Relaxed structures: Im-3m K(111) on Fm-3m CaF2(111)

1 cell of K(111) on 4 of CaF2(111), with [01-1] along [10-1]; the film is strained by +2.3% and +2.3% in the plane and −0.6% along its normal. The learned potential PET-MAD placed the film on the substrate, for up to three pairs of terminations. DFT then relaxed up to 6 Å on each side of the interface, with the rest of the substrate held and the rest of the film rigid, and the same atoms of each slab alone.

The interface (Ca24F48K8), relaxed in r2SCAN+rVV10:
80
Lattice="7.6747 0 0 -3.8374 6.6465 0 0 0 43.2" pbc="T T F"
F 0.004 0.002 7.065
F 3.842 0.002 7.065
F -1.914 3.325 7.065
F 1.923 3.325 7.065
Ca 1.921 1.106 7.874
Ca 5.758 1.106 7.874
Ca 0.002 4.429 7.874
Ca 3.839 4.429 7.874
F 0.004 2.216 8.664
F 3.842 2.216 8.664
F -1.914 5.539 8.664
F 1.923 5.539 8.664
F 1.919 1.107 10.206
F 5.756 1.107 10.206
F 0 4.431 10.206
F 3.838 4.431 10.206
Ca -0.004 2.215 10.99
Ca 3.834 2.215 10.99
Ca -1.922 5.538 10.99
Ca 1.915 5.538 10.99
F 1.919 3.322 11.779
F 5.756 3.322 11.779
F 0 6.645 11.779
F 3.838 6.645 11.779
F 0 2.216 13.35
F 3.837 2.216 13.35
F -1.919 5.539 13.35
F 1.919 5.539 13.35
Ca 0 0 14.133
Ca 3.837 0 14.133
Ca -1.919 3.323 14.133
Ca 1.919 3.323 14.133
F 1.919 1.108 14.917
F 5.756 1.108 14.917
F 0 4.431 14.917
F 3.837 4.431 14.917
F 0 0 16.483
F 3.837 0 16.483
F -1.919 3.323 16.483
F 1.919 3.323 16.483
Ca 1.919 1.108 17.267
Ca 5.756 1.108 17.267
Ca 0 4.431 17.267
Ca 3.837 4.431 17.267
F 0 2.216 18.05
F 3.837 2.216 18.05
F -1.919 5.539 18.05
F 1.919 5.539 18.05
F 1.919 1.107 19.617
F 5.756 1.108 19.613
F 0 4.431 19.618
F 3.838 4.431 19.617
Ca 0.01 2.221 20.406
Ca 3.829 2.221 20.406
Ca -1.918 5.539 20.389
Ca 1.919 5.528 20.406
F 3.855 0.01 21.175
F 7.659 0.009 21.174
F 1.92 3.323 21.212
F 5.756 3.304 21.175
F -1.914 5.538 22.676
F 0.025 2.231 22.76
F 3.816 2.229 22.762
F 1.919 5.51 22.761
Ca 3.848 0.005 23.495
Ca 7.672 0.002 23.49
Ca 5.757 3.314 23.494
Ca 1.92 3.323 23.648
F 1.919 0.998 24.337
F -0.094 4.486 24.344
F 3.934 4.487 24.336
F 5.764 1.105 24.355
K -1.889 5.527 26.572
K 5.828 1.081 27.265
K 2.125 3.232 28.958
K -1.539 5.388 30.742
K 6.188 0.939 31.955
K 2.349 3.154 33.749
K -1.49 5.365 35.066
K 6.184 0.935 36.302

The strained slab of Im-3m K(111) alone (K8), relaxed in r2SCAN+rVV10:
8
Lattice="7.6747 0 0 -3.8374 6.6465 0 0 0 23.04" pbc="T T F"
K -1.458 5.352 6.556
K 6.228 0.921 7.704
K 2.408 3.142 9.138
K -1.425 5.361 10.917
K 6.263 0.927 12.137
K 2.424 3.142 13.931
K -1.416 5.353 15.247
K 6.258 0.923 16.484
